Relaxed structures: Fm-3m Li3Sb(110) on Pnma PbBr2(101)

2 cells of Li3Sb(110) on 1 of PbBr2(101), with [1-10] along [010]; the film is strained by +2.5% and −4.3% in the plane and +1.9% along its normal. The learned potential PET-MAD placed the film on the substrate, for up to three pairs of terminations. DFT then relaxed up to 6 Å on each side of the interface, with the rest of the substrate held and the rest of the film rigid, and the same atoms of each slab alone.

The interface (24 Br, 60 Li, 12 Pb and 20 Sb atoms), relaxed in r2SCAN+rVV10:
116
Lattice="4.7317 0 0 0 12.4835 0 0 0 56" pbc="T T F"
Br 1.183 12.004 7.411
Br 1.182 6.508 8.046
Pb 3.54 4.741 8.384
Br 3.549 9.246 9.105
Pb 3.546 12.103 9.171
Br 1.185 2.843 9.306
Pb 1.179 8.544 11.015
Br 3.552 5.482 11.06
Br 1.183 11.417 11.343
Br 3.55 1.688 11.924
Pb 1.18 3.462 12.246
Br 3.549 9.017 12.889
Br 1.183 6.404 13.674
Pb 3.549 11.917 14.356
Br 1.183 1.313 14.636
Br 3.549 4.04 15.247
Pb 3.549 7.012 15.474
Br 1.183 10.099 15.466
Br 3.549 0.182 17.241
Pb 1.183 3.269 17.232
Br 1.183 6.241 17.46
Br 3.549 8.968 18.07
Pb 1.183 10.847 18.35
Br 3.549 3.876 19.032
Br 1.183 1.264 19.818
Pb 3.396 6.751 20.607
Br 1.15 8.682 20.808
Br 3.541 11.482 21.483
Pb 3.338 2.071 21.61
Br 1.298 4.82 21.685
Pb 1.193 10.83 23.301
Br 3.505 7.795 23.421
Br 1.186 1.226 23.585
Pb 1.123 6.304 24.751
Br 3.509 4.312 25.448
Br 3.537 10.769 25.439
Li 3.382 2.594 27.299
Li 3.418 8.945 27.274
Li 3.389 12.335 27.37
Li 3.416 5.918 27.467
Sb 1.061 7.467 27.474
Sb 1.035 1.22 27.632
Li 0.967 4.089 27.633
Li 0.986 10.785 27.576
Li 3.489 1.229 29.703
Sb 3.456 10.527 29.748
Sb 3.457 4.349 29.793
Li 1.098 5.872 29.841
Li 1.098 9.032 29.848
Li 1.105 2.731 29.915
Li 3.475 7.467 29.861
Li 1.102 12.16 29.891
Sb 1.076 1.205 32.185
Li 3.442 2.766 32.185
Li 1.076 4.326 32.185
Li 3.442 5.886 32.185
Sb 1.076 7.447 32.185
Li 3.442 9.007 32.185
Li 1.076 10.568 32.185
Li 3.442 12.128 32.185
Li 3.442 1.205 34.536
Li 1.076 2.766 34.536
Sb 3.442 4.326 34.536
Li 1.076 5.886 34.536
Li 3.442 7.447 34.536
Li 1.076 9.007 34.536
Sb 3.442 10.568 34.536
Li 1.076 12.128 34.536
Sb 1.076 1.205 36.887
Li 3.442 2.766 36.887
Li 1.076 4.326 36.887
Li 3.442 5.886 36.887
Sb 1.076 7.447 36.887
Li 3.442 9.007 36.887
Li 1.076 10.568 36.887
Li 3.442 12.128 36.887
Li 3.442 1.205 39.238
Li 1.076 2.766 39.238
Sb 3.442 4.326 39.238
Li 1.076 5.886 39.238
Li 3.442 7.447 39.238
Li 1.076 9.007 39.238
Sb 3.442 10.568 39.238
Li 1.076 12.128 39.238
Sb 1.076 1.205 41.589
Li 3.442 2.766 41.589
Li 1.076 4.326 41.589
Li 3.442 5.886 41.589
Sb 1.076 7.447 41.589
Li 3.442 9.007 41.589
Li 1.076 10.568 41.589
Li 3.442 12.128 41.589
Li 3.442 1.205 43.94
Li 1.076 2.766 43.94
Sb 3.442 4.326 43.94
Li 1.076 5.886 43.94
Li 3.442 7.447 43.94
Li 1.076 9.007 43.94
Sb 3.442 10.568 43.94
Li 1.076 12.128 43.94
Li 3.442 2.82 46.245
Li 3.442 5.834 46.243
Li 3.442 9.062 46.245
Li 3.442 12.076 46.243
Li 1.07 4.325 46.258
Li 1.07 10.567 46.258
Sb 1.077 1.207 46.356
Sb 1.077 7.449 46.356
Li 3.456 1.204 48.337
Li 3.456 7.446 48.337
Li 1.088 2.962 48.63
Sb 3.452 4.331 48.602
Li 1.087 5.692 48.634
Li 1.088 9.203 48.63
Sb 3.452 10.573 48.602
Li 1.087 11.934 48.634

The strained slab of Fm-3m Li3Sb(110) alone (60 Li and 20 Sb atoms), relaxed in r2SCAN+rVV10:
80
Lattice="4.7317 0 0 0 12.4835 0 0 0 34.56" pbc="T T F"
Sb 1.095 1.198 6.746
Li 3.461 2.568 6.666
Li 3.461 6.069 6.667
Sb 1.095 7.439 6.746
Li 3.461 8.81 6.666
Li 3.461 12.311 6.667
Li 1.095 4.317 6.982
Li 1.095 10.559 6.982
Li 3.463 1.198 9.027
Sb 3.46 4.319 8.967
Li 3.463 7.44 9.027
Sb 3.46 10.56 8.967
Li 1.095 2.701 9.091
Li 1.095 5.937 9.091
Li 1.095 8.943 9.091
Li 1.095 12.178 9.091
Sb 1.085 1.198 11.402
Li 3.451 2.758 11.402
Li 1.085 4.318 11.402
Li 3.451 5.879 11.402
Sb 1.085 7.439 11.402
Li 3.451 9 11.402
Li 1.085 10.56 11.402
Li 3.451 12.121 11.402
Li 3.451 1.198 13.753
Li 1.085 2.758 13.753
Sb 3.451 4.318 13.753
Li 1.085 5.879 13.753
Li 3.451 7.439 13.753
Li 1.085 9 13.753
Sb 3.451 10.56 13.753
Li 1.085 12.121 13.753
Sb 1.085 1.198 16.104
Li 3.451 2.758 16.104
Li 1.085 4.318 16.104
Li 3.451 5.879 16.104
Sb 1.085 7.439 16.104
Li 3.451 9 16.104
Li 1.085 10.56 16.104
Li 3.451 12.121 16.104
Li 3.451 1.198 18.455
Li 1.085 2.758 18.455
Sb 3.451 4.318 18.455
Li 1.085 5.879 18.455
Li 3.451 7.439 18.455
Li 1.085 9 18.455
Sb 3.451 10.56 18.455
Li 1.085 12.121 18.455
Sb 1.085 1.198 20.806
Li 3.451 2.758 20.806
Li 1.085 4.318 20.806
Li 3.451 5.879 20.806
Sb 1.085 7.439 20.806
Li 3.451 9 20.806
Li 1.085 10.56 20.806
Li 3.451 12.121 20.806
Li 3.451 1.198 23.157
Li 1.085 2.758 23.157
Sb 3.451 4.318 23.157
Li 1.085 5.879 23.157
Li 3.451 7.439 23.157
Li 1.085 9 23.157
Sb 3.451 10.56 23.157
Li 1.085 12.121 23.157
Li 3.45 2.812 25.463
Li 1.079 4.318 25.475
Li 3.451 5.826 25.461
Li 3.45 9.054 25.463
Li 1.079 10.56 25.475
Li 3.451 12.068 25.461
Sb 1.086 1.199 25.573
Sb 1.086 7.441 25.573
Li 3.465 1.196 27.554
Li 3.465 7.438 27.554
Li 1.096 2.954 27.847
Sb 3.461 4.323 27.82
Li 1.096 9.196 27.847
Sb 3.461 10.565 27.82
Li 1.096 5.685 27.851
Li 1.096 11.926 27.851
